Relaxed surfaces of FeGe (P213)

Miller indices refer to the conventional cell with roughly a = 4.7 Å. A slab's termination, or an adsorbate's site, needn't be the most stable one. Unless it was free, the lattice is the bulk crystal's, which may come from another functional.

A (100) slab (8 Fe and 8 Ge atoms), relaxed in RPBE:
16
Lattice="4.6503 0 0 0 4.7745 0 0 0 22.3101" pbc="T T F"
Ge 2.806 2.453 6.922
Fe 0.417 3.287 7.345
Ge 0.687 0.848 7.702
Fe 2.964 4.673 8.114
Fe 4.002 2.245 9.266
Ge 1.633 3.225 9.562
Ge 3.988 0.011 10.349
Fe 1.743 0.954 10.478
Fe 0.623 3.341 11.778
Ge 3.028 2.398 11.909
Ge 0.734 0.837 12.695
Fe 3.016 4.631 12.991
Fe 4.053 2.285 14.143
Ge 1.68 3.234 14.556
Fe 1.949 0.899 14.912
Ge 4.211 0.064 15.335

A (100) slab with H added as an adsorbate (16 Fe, 16 Ge and 1 H atoms, net moment 3.1 μB), relaxed in RPBE with the first 16 atoms held:
33
Lattice="4.6503 4.7745 0 -4.6503 4.7745 0 0 0 22.3101" pbc="T T F"
Ge -1.844 2.453 5.672
Ge -1.844 7.227 5.672
Fe 0.417 3.287 6.095
Fe 0.417 8.061 6.095
Ge 0.687 0.848 6.452
Ge 0.687 5.622 6.452
Fe -1.686 4.673 6.864
Fe 2.964 4.673 6.864
Fe -0.649 2.245 8.016
Fe -0.649 7.02 8.016
Ge -3.017 3.225 8.312
Ge 1.633 3.225 8.312
Ge -0.663 4.786 9.099
Ge 3.988 4.786 9.099
Fe -2.908 5.729 9.228
Fe 1.743 5.729 9.228
Fe 0.642 3.365 10.516
Fe 0.631 8.111 10.518
Ge -1.624 2.39 10.647
Ge -1.585 7.15 10.663
Ge -3.891 5.545 11.469
Ge 0.728 5.682 11.462
Fe -1.576 4.634 11.722
Fe 2.969 4.62 11.7
Fe -0.632 2.183 12.845
Fe -0.612 7.098 12.958
Ge 1.472 3.287 13.053
Ge -2.886 3.295 13.375
Fe 1.954 5.71 13.671
Fe -2.614 5.766 13.659
Ge 4.198 4.773 14.05
Ge -0.4 4.845 14.305
H -1.507 6.885 14.373

A (100) slab with H added as an adsorbate (16 Fe, 16 Ge and 1 H atoms, net moment 0.4 μB), relaxed in RPBE with the first 16 atoms held:
33
Lattice="4.6503 4.7745 0 -4.6503 4.7745 0 0 0 22.3101" pbc="T T F"
Ge -1.844 2.453 5.672
Ge -1.844 7.227 5.672
Fe 0.417 3.287 6.095
Fe 0.417 8.061 6.095
Ge 0.687 0.848 6.452
Ge 0.687 5.622 6.452
Fe -1.686 4.673 6.864
Fe 2.964 4.673 6.864
Fe -0.649 2.245 8.016
Fe -0.649 7.02 8.016
Ge -3.017 3.225 8.312
Ge 1.633 3.225 8.312
Ge -0.663 4.786 9.099
Ge 3.988 4.786 9.099
Fe -2.908 5.729 9.228
Fe 1.743 5.729 9.228
Fe 0.616 3.332 10.503
Fe 0.624 8.134 10.534
Ge -1.622 2.386 10.651
Ge -1.631 7.173 10.666
Ge 0.76 0.852 11.503
Ge 0.743 5.588 11.457
Fe -1.621 4.612 11.693
Fe 3.033 4.628 11.77
Fe -0.6 2.374 12.874
Fe -0.583 7.093 12.867
Ge -2.981 3.306 13.303
Ge 1.722 3.257 13.424
Fe -2.691 5.731 13.725
Fe 1.986 5.708 13.667
Ge -0.485 4.866 14.039
Ge 4.27 5.055 14.244
H -2.723 5.902 15.27

A (100) slab with Cl added as an adsorbate (1 Cl, 16 Fe and 16 Ge atoms, net moment 0.5 μB), relaxed in RPBE with the first 16 atoms held:
33
Lattice="4.6503 4.7745 0 -4.6503 4.7745 0 0 0 22.3101" pbc="T T F"
Ge -1.844 2.453 5.672
Ge -1.844 7.227 5.672
Fe 0.417 3.287 6.095
Fe 0.417 8.061 6.095
Ge 0.687 0.848 6.452
Ge 0.687 5.622 6.452
Fe -1.686 4.673 6.864
Fe 2.964 4.673 6.864
Fe -0.649 2.245 8.016
Fe -0.649 7.02 8.016
Ge -3.017 3.225 8.312
Ge 1.633 3.225 8.312
Ge -0.663 4.786 9.099
Ge 3.988 4.786 9.099
Fe -2.908 5.729 9.228
Fe 1.743 5.729 9.228
Fe 0.627 3.332 10.528
Fe 0.625 8.126 10.519
Ge -1.619 2.426 10.65
Ge -1.613 7.172 10.65
Ge 0.711 5.617 11.402
Ge 0.754 0.825 11.499
Fe 2.989 4.68 11.641
Fe -1.648 4.661 11.704
Fe -0.622 2.259 12.897
Fe -0.569 7.012 12.88
Ge 1.71 3.194 13.168
Ge -2.989 3.275 13.205
Fe 1.934 5.7 13.611
Ge -0.414 4.731 13.954
Ge 4.116 4.697 14.026
Fe -2.72 5.696 13.986
Cl -2.846 5.812 16.166

A (100) slab (16 Fe and 16 Ge atoms, net moment 0.3 μB), relaxed in RPBE with the first 16 atoms held:
32
Lattice="4.6503 4.7745 0 -4.6503 4.7745 0 0 0 22.3101" pbc="T T F"
Ge -1.844 2.453 5.672
Ge -1.844 7.227 5.672
Fe 0.417 3.287 6.095
Fe 0.417 8.061 6.095
Ge 0.687 0.848 6.452
Ge 0.687 5.622 6.452
Fe -1.686 4.673 6.864
Fe 2.964 4.673 6.864
Fe -0.649 2.245 8.016
Fe -0.649 7.02 8.016
Ge -3.017 3.225 8.312
Ge 1.633 3.225 8.312
Ge -0.663 4.786 9.099
Ge 3.988 4.786 9.099
Fe -2.908 5.729 9.228
Fe 1.743 5.729 9.228
Fe 0.627 3.341 10.526
Fe 0.627 8.118 10.529
Ge -1.617 2.402 10.652
Ge -1.615 7.176 10.651
Ge 0.731 0.842 11.442
Ge 0.732 5.607 11.445
Fe -1.64 4.638 11.743
Fe 3.013 4.637 11.748
Fe -0.608 2.274 12.898
Fe -0.613 7.041 12.89
Ge -2.998 3.218 13.258
Ge 1.663 3.22 13.285
Fe -2.711 5.659 13.666
Fe 1.943 5.66 13.671
Ge -0.446 4.827 14.096
Ge 4.205 4.841 14.11
